Relaxed structures: Si0.84375Ge0.15625/Si0.90625Ge0.09375 on Ge(110)

Each layer is strained to the substrate's lattice, and an alloy is one quasirandom cell.

A superlattice of the two layers (Ge16Si112), relaxed in r2SCAN:
128
Lattice="7.9903 0 0 0 11.3 0 0 0 30.4264" pbc="T T T"
Si 0.024 0.027 0.963
Si 3.973 0.018 0.956
Si 1.996 4.248 0.958
Ge 5.994 4.239 0.962
Si 0.025 5.644 0.96
Si 3.969 5.622 0.987
Si 1.994 9.936 0.994
Ge 5.998 9.912 0.96
Si 0.009 1.46 2.849
Si 3.985 1.434 2.863
Si 1.999 2.829 2.865
Si 5.991 2.795 2.895
Si 0.01 7.072 2.858
Si 3.985 7.06 2.867
Si 5.99 8.41 2.85
Si 2.001 8.46 2.866
Si 3.963 11.278 4.737
Si 1.993 4.264 4.764
Si 5.997 4.26 4.767
Si 0.004 5.643 4.762
Si 3.991 5.635 4.776
Si 2.021 9.872 4.77
Ge 5.967 9.87 4.763
Ge 0.032 11.296 4.766
Ge 3.983 1.436 6.664
Si 0.011 1.455 6.691
Si 6.016 2.821 6.653
Si 1.973 2.853 6.674
Si 0.01 7.073 6.67
Si 3.985 7.067 6.68
Si 5.988 8.416 6.681
Si 2.002 8.463 6.679
Si 0.027 0.013 8.578
Si 1.996 4.266 8.581
Ge 5.993 4.265 8.586
Si 0.03 5.661 8.582
Si 3.965 5.652 8.58
Si 1.995 9.901 8.583
Ge 5.996 9.9 8.585
Si 3.968 11.289 8.599
Si 3.982 1.43 10.484
Si 0.011 1.454 10.463
Si 1.999 2.831 10.479
Si 5.99 2.795 10.507
Si 0.011 7.073 10.486
Si 3.984 7.065 10.482
Si 5.992 8.409 10.481
Si 1.998 8.461 10.483
Ge 0.029 0.002 12.389
Si 1.993 4.257 12.386
Si 5.997 4.254 12.386
Si 0.002 5.637 12.381
Si 3.993 5.63 12.384
Si 2.021 9.875 12.386
Ge 5.966 9.874 12.389
Si 3.965 11.283 12.363
Ge 3.991 1.434 14.294
Si 0.002 1.454 14.32
Si 1.973 2.842 14.296
Si 6.016 2.84 14.294
Si 0.002 7.069 14.288
Si 3.993 7.06 14.29
Si 2.003 8.448 14.286
Si 5.987 8.431 14.318
Si 1.995 4.264 16.191
Si 5.995 4.264 16.191
Si 0.004 5.64 16.191
Si 3.991 5.631 16.183
Si 1.995 9.891 16.18
Si 5.995 9.889 16.19
Si 0.001 11.28 16.188
Si 3.994 11.258 16.212
Si 0.003 1.433 18.07
Si 3.992 1.431 18.079
Si 1.995 2.811 18.072
Si 5.995 2.804 18.069
Si 0.003 7.072 18.086
Si 3.992 7.071 18.073
Si 5.995 8.436 18.064
Si 1.995 8.46 18.078
Si 3.999 5.603 19.943
Si 1.993 9.933 19.945
Si 0.023 0.022 19.972
Si 3.972 0.015 19.982
Si 1.995 4.24 19.975
Si 5.995 4.232 19.967
Si 7.985 5.622 19.975
Ge 5.998 9.913 19.976
Si 0.005 1.432 21.884
Si 3.99 1.431 21.888
Si 1.998 2.814 21.884
Si 5.992 2.808 21.877
Ge 4.021 7.049 21.876
Si 7.966 7.047 21.881
Ge 1.969 8.479 21.873
Si 6.021 8.459 21.9
Si 1.995 4.246 23.781
Si 5.995 4.238 23.782
Si -0.001 5.623 23.782
Si 3.996 5.602 23.803
Si 1.994 9.925 23.804
Si 5.998 9.901 23.779
Si 3.998 11.287 23.783
Si 7.989 11.294 23.785
Si 5.993 8.438 25.647
Si 0 1.438 25.67
Si 3.996 1.435 25.672
Si 1.995 2.809 25.67
Si 5.996 2.803 25.671
Si 0.002 7.07 25.672
Si 3.994 7.067 25.672
Si 1.998 8.459 25.674
Si 3.998 5.608 27.548
Si 1.994 9.929 27.542
Si 0.027 0.016 27.562
Si 3.97 0.009 27.569
Si 1.995 4.247 27.566
Si 5.996 4.238 27.562
Si 7.988 5.628 27.57
Ge 5.998 9.908 27.564
Si 5.993 2.789 29.449
Si 0.014 1.433 29.469
Si 3.983 1.433 29.471
Si 1.998 2.826 29.475
Ge 4.013 7.056 29.48
Si 7.976 7.051 29.476
Si 6.022 8.444 29.476
Ge 1.969 8.494 29.48
